Relaxed structures: Fm-3m BaSe(100) on Pbca ZnAs(100)

5 cells of BaSe(100) on 2 of ZnAs(100), with [031] along [011]; the film is strained by +1.9% and −2.4% in the plane and +0.3% along its normal. The learned potential PET-MAD placed the film on the substrate, for up to three pairs of terminations. DFT then relaxed up to 6 Å on each side of the interface, with the rest of the substrate held and the rest of the film rigid, and the same atoms of each slab alone.

The interface (64 As, 30 Ba, 30 Se and 64 Zn atoms), relaxed in r2SCAN+rVV10:
188
Lattice="7.2148 7.5307 0 -7.2148 7.5307 0 0 0 56" pbc="T T F"
As -0.565 0.799 7.43
As -3.038 4.56 7.426
As 4.177 4.56 7.426
As -0.565 8.33 7.43
Zn 0.923 2.309 8.529
Zn -4.521 6.079 8.521
Zn 2.693 6.079 8.521
Zn 0.923 9.84 8.529
Zn -1.099 4.926 8.83
Zn -2.499 8.694 8.84
Zn 4.716 8.694 8.84
Zn -1.099 12.456 8.83
As 0.463 6.848 9.103
As -4.061 10.615 9.102
As 3.153 10.615 9.102
As 0.463 14.379 9.103
As -0.515 3.058 10.486
As -3.086 6.817 10.485
As 4.129 6.817 10.485
As -0.515 10.589 10.486
Zn 0.83 0.99 11.112
Zn -4.432 4.752 11.109
Zn 2.783 4.752 11.109
Zn 0.83 8.521 11.112
Zn -0.83 6.522 11.44
Zn -2.771 10.288 11.442
Zn 4.444 10.288 11.442
Zn -0.83 14.053 11.44
As 0.539 4.55 12.076
As -4.14 8.314 12.076
As 3.075 8.314 12.076
As 0.539 12.081 12.076
As -0.534 0.765 13.315
As -3.074 4.53 13.315
As 4.141 4.53 13.315
As -0.534 8.295 13.315
Zn 0.836 2.761 13.872
Zn -4.444 6.526 13.872
Zn 2.771 6.526 13.872
Zn 0.836 10.291 13.872
Zn -0.836 4.77 14.313
Zn -2.771 8.535 14.313
Zn 4.444 8.535 14.313
Zn -0.836 12.301 14.313
As 0.534 6.766 14.87
As -4.141 10.531 14.87
As 3.073 10.531 14.87
As 0.534 14.297 14.87
As -0.534 3.001 16.146
As -3.074 6.766 16.146
As 4.141 6.766 16.146
As -0.534 10.531 16.146
Zn 0.836 1.005 16.703
Zn -4.444 4.77 16.703
Zn 2.771 4.77 16.703
Zn 0.836 8.535 16.703
Zn -0.836 6.526 17.143
Zn -2.771 10.291 17.143
Zn 4.444 10.291 17.143
Zn -0.836 14.057 17.143
As 0.534 4.53 17.7
As -4.141 8.295 17.7
As 3.073 8.295 17.7
As 0.534 12.061 17.7
As -0.534 0.765 18.976
As -3.074 4.53 18.976
As 4.141 4.53 18.976
As -0.534 8.295 18.976
Zn 0.836 2.761 19.533
Zn -4.444 6.526 19.533
Zn 2.771 6.526 19.533
Zn 0.836 10.291 19.533
Zn -0.836 4.77 19.974
Zn -2.771 8.535 19.974
Zn 4.444 8.535 19.974
Zn -0.836 12.301 19.974
As 0.534 6.766 20.531
As -4.141 10.531 20.531
As 3.073 10.531 20.531
As 0.534 14.297 20.531
As -0.534 3.001 21.807
As -3.074 6.766 21.807
As 4.141 6.766 21.807
As -0.534 10.531 21.807
Zn 0.836 1.005 22.364
Zn -4.444 4.77 22.364
Zn 2.771 4.77 22.364
Zn 0.836 8.535 22.364
Zn -0.836 6.526 22.804
Zn -2.771 10.291 22.804
Zn 4.444 10.291 22.804
Zn -0.836 14.057 22.804
As 0.534 4.53 23.361
As -4.141 8.295 23.361
As 3.073 8.295 23.361
As 0.534 12.061 23.361
As -0.551 0.779 24.612
As -3.066 4.529 24.617
As 4.157 4.558 24.596
As -0.548 8.297 24.607
Zn 0.832 2.749 25.187
Zn -4.412 6.518 25.21
Zn 2.774 6.52 25.213
Zn 0.789 10.286 25.227
Zn -0.834 4.734 25.618
Zn -2.768 8.499 25.634
Zn 4.43 8.502 25.638
Zn -0.834 12.276 25.641
As -4.131 10.568 26.148
As 0.523 6.793 26.189
As 3.046 10.576 26.197
As 0.552 14.347 26.175
As -0.475 3.04 27.591
As -3.154 6.846 27.611
As 4.11 6.863 27.619
As -0.485 10.671 27.603
Zn 2.523 4.912 27.774
Zn -6.105 8.657 27.816
Zn 1.031 8.706 27.819
Zn -4.668 4.904 27.867
Zn -0.908 6.153 28.211
Zn 4.473 9.878 28.208
Zn -2.723 10.016 28.205
Zn -0.835 13.719 28.254
As 0.591 4.561 29.189
As 2.936 8.319 29.24
As -4.164 8.434 29.244
As 0.646 12.138 29.322
Ba 0.292 1.589 32.017
Ba 1.736 6.091 32.038
Se 0.247 9.023 32.032
Se -1.267 4.549 32.132
Se -5.51 6.058 32.097
Ba -2.624 7.546 32.105
Se 4.708 7.53 32.133
Se -4.044 10.618 32.053
Ba 3.119 10.563 32.055
Ba -1.17 12.068 32.128
Se 0.28 1.555 35.315
Ba -1.18 4.553 35.347
Ba -5.509 6.065 35.343
Se 1.714 6.066 35.321
Ba 4.609 7.574 35.347
Ba 0.267 9.062 35.333
Ba -4.064 10.588 35.336
Se 3.141 10.573 35.331
Se -2.628 7.577 35.362
Se -1.168 12.073 35.374
Ba 0.267 1.544 38.651
Se -1.176 4.556 38.651
Se -5.504 6.063 38.651
Ba 1.71 6.063 38.651
Ba -2.619 7.569 38.651
Se 4.596 7.569 38.651
Se 0.267 9.075 38.651
Se -4.062 10.581 38.651
Ba 3.153 10.581 38.651
Ba -1.176 12.087 38.651
Se 0.267 1.544 41.967
Ba -1.176 4.556 41.967
Ba -5.504 6.063 41.967
Se 1.71 6.063 41.967
Se -2.619 7.569 41.967
Ba 4.596 7.569 41.967
Ba 0.267 9.075 41.967
Ba -4.062 10.581 41.967
Se 3.153 10.581 41.967
Se -1.176 12.087 41.967
Ba 0.271 1.548 45.287
Se -1.171 4.561 45.282
Se -5.5 6.067 45.282
Ba 1.714 6.066 45.287
Ba -2.615 7.572 45.287
Se 4.6 7.574 45.282
Se 0.272 9.08 45.282
Se -4.057 10.586 45.282
Ba 3.157 10.584 45.287
Ba -1.172 12.091 45.287
Se 0.274 1.547 48.542
Ba -1.17 4.558 48.519
Ba -5.499 6.064 48.519
Se 1.717 6.065 48.542
Se -2.612 7.572 48.542
Ba 4.602 7.57 48.519
Ba 0.273 9.076 48.519
Ba -4.056 10.582 48.519
Se 3.16 10.584 48.542
Se -1.169 12.09 48.542

The strained slab of Fm-3m BaSe(100) alone (30 Ba and 30 Se atoms), relaxed in r2SCAN+rVV10:
60
Lattice="7.2148 7.5307 0 -7.2148 7.5307 0 0 0 30.24" pbc="T T F"
Ba 0.269 1.561 6.911
Se -1.173 4.575 6.888
Se -5.502 6.081 6.888
Ba 1.712 6.079 6.911
Ba -2.617 7.585 6.911
Se 4.599 7.587 6.888
Se 0.27 9.094 6.888
Se -4.059 10.6 6.888
Ba 3.155 10.598 6.911
Ba -1.174 12.104 6.911
Se 0.266 1.564 10.147
Ba -1.178 4.574 10.142
Ba -5.507 6.081 10.142
Se 1.709 6.083 10.147
Se -2.62 7.589 10.147
Ba 4.594 7.587 10.142
Ba 0.265 9.093 10.142
Ba -4.064 10.599 10.142
Se 3.152 10.601 10.147
Se -1.177 12.107 10.147
Ba 0.264 1.56 13.462
Se -1.179 4.572 13.462
Se -5.508 6.078 13.462
Ba 1.706 6.078 13.462
Ba -2.622 7.585 13.462
Se 4.592 7.585 13.462
Se 0.263 9.091 13.462
Se -4.065 10.597 13.462
Ba 3.149 10.597 13.462
Ba -1.179 12.103 13.462
Se 0.264 1.56 16.777
Ba -1.179 4.572 16.777
Ba -5.508 6.078 16.777
Se 1.706 6.078 16.777
Se -2.622 7.585 16.777
Ba 4.592 7.585 16.777
Ba 0.263 9.091 16.777
Ba -4.065 10.597 16.777
Se 3.149 10.597 16.777
Se -1.179 12.103 16.777
Ba 0.267 1.563 20.098
Se -1.175 4.577 20.093
Se -5.504 6.083 20.093
Ba 1.71 6.082 20.098
Ba -2.619 7.588 20.098
Se 4.597 7.589 20.093
Se 0.268 9.095 20.093
Se -4.061 10.602 20.093
Ba 3.153 10.6 20.098
Ba -1.176 12.106 20.098
Ba -1.174 4.574 23.329
Ba -5.503 6.08 23.329
Ba 4.598 7.586 23.329
Ba 0.269 9.092 23.329
Ba -4.06 10.598 23.329
Se 0.27 1.563 23.352
Se 1.713 6.081 23.352
Se -2.615 7.587 23.352
Se 3.156 10.6 23.352
Se -1.172 12.106 23.352
